Relaxed crystal structures

SiTe2 (Ibam), relaxed in r2SCAN+rVV10:
{"group": "Ibam", "cell": {"a": 9.488, "b": 6.79, "c": 6.438}, "sites": [["Si", "4a", 0, 0, 0.25], ["Te", "8j", 0.1326, 0.2185, 0]]}

SiTe2 (P21/c), relaxed in r2SCAN+rVV10:
{"group": "P2_1/c", "cell": {"a": 7.444, "b": 18.026, "c": 12.714, "beta": 90.65}, "sites": [["Si", "4e", 0.1662, 0.1495, 0.2763], ["Si", "4e", 0.1595, 0.5, 0.2973], ["Si", "4e", 0.3371, 0.1535, 0.7225], ["Si", "4e", 0.3306, 0.6894, 0.2288], ["Te", "4e", 0.0895, 0.6576, 0.096], ["Te", "4e", 0.147, 0.2464, 0.1355], ["Te", "4e", 0.176, 0.0222, 0.1931], ["Te", "4e", 0.2233, 0.1164, 0.9012], ["Te", "4e", 0.279, 0.0357, 0.6184], ["Te", "4e", 0.3289, 0.6781, 0.7935], ["Te", "4e", 0.3312, 0.6052, 0.3858], ["Te", "4e", 0.4192, 0.1749, 0.4025]]}

SiTe2 (Fdd2), relaxed in r2SCAN+rVV10:
{"group": "Fdd2", "cell": {"a": 13.167, "b": 25.243, "c": 7.662}, "sites": [["Si", "8a", 0, 0, 0], ["Si", "16b", 0.1241, 0.1377, -0.0102], ["Te", "16b", 0.0513, 0.073, 0.2089], ["Te", "16b", 0.1657, 0.9796, 0.8467], ["Te", "16b", 0.0596, 0.1275, 0.6807]]}

GeS2 (P42/nmc), relaxed in r2SCAN+rVV10:
{"group": "P4_2/nmc", "origin": 1, "cell": {"a": 3.476, "c": 11.005}, "sites": [["Ge", "2a", 0, 0, 0], ["S", "4d", 0, 0.5, 0.1279]]}

SiTe2 (I213), relaxed in r2SCAN+rVV10:
{"group": "I2_13", "cell": {"a": 11.443}, "sites": [["Si", "12b", 0.0215, 0, 0.25], ["Te", "24c", 0.1445, 0.8705, 0.1209]]}

SiTe2 (I-43m), no spin, relaxed in r2SCAN+rVV10:
{"group": "I-43m", "cell": {"a": 11.448}, "sites": [["Si", "12d", 0.25, 0.5, 0], ["Te", "24g", 0.134, 0.134, 0.3694]]}

SiTe2 (I41/acd), no spin, relaxed in r2SCAN+rVV10:
{"group": "I4_1/acd", "origin": 1, "cell": {"a": 12.541, "c": 20.77}, "sites": [["Si", "32g", 0.1239, 0.0917, 0.0647], ["Te", "16d", 0, 0, 0.143], ["Te", "16e", 0.25, 0.2119, 0.125], ["Te", "32g", 0.2369, 0.9681, -0.001]]}

SiTe2 (R3), relaxed in r2SCAN+rVV10:
{"group": "R3", "cell": {"a": 10.792, "c": 9.804}, "sites": [["Si", "9b", 0.1894, 0.9627, 0], ["Te", "9b", 0.243, 0.2023, 0.9108], ["Te", "9b", 0.3875, 0.9175, 0.9246]]}

SiTe2 (P21/c), relaxed in r2SCAN+rVV10:
{"group": "P2_1/n", "cell": {"a": 7.49, "b": 17.743, "c": 12.969, "beta": 92.98}, "sites": [["Si", "4e", 0.4099, 0.3476, 0.2492], ["Si", "4e", 0.4152, 0.6928, 0.3028], ["Si", "4e", 0.5791, 0.5435, 0.1975], ["Si", "4e", 0.5846, 0.8861, 0.2555], ["Te", "4e", 0.3297, 0.8659, 0.1232], ["Te", "4e", 0.3782, 0.4448, 0.1076], ["Te", "4e", 0.4152, 0.2152, 0.1793], ["Te", "4e", 0.4911, 0.5655, 0.3802], ["Te", "4e", 0.5035, 0.6706, 0.1192], ["Te", "4e", 0.5936, 0.0184, 0.3271], ["Te", "4e", 0.5896, 0.7947, 0.4032], ["Te", "4e", 0.6764, 0.3662, 0.3721]]}

SiTe2 (I-42d), no spin, relaxed in r2SCAN+rVV10:
{"group": "I-42d", "cell": {"a": 6.333, "c": 9.922}, "sites": [["Si", "4a", 0, 0, 0], ["Te", "8d", 0.2405, 0.25, 0.125]]}

SiTe2 (I41/a), relaxed in r2SCAN+rVV10:
{"group": "I4_1/a", "origin": 2, "cell": {"a": 15.892, "c": 7.63}, "sites": [["Si", "16f", 0.9842, 0.0926, 0.0608], ["Te", "16f", 0.054, 0.1372, 0.3399], ["Te", "16f", 0.9081, 0.9602, 0.1559]]}
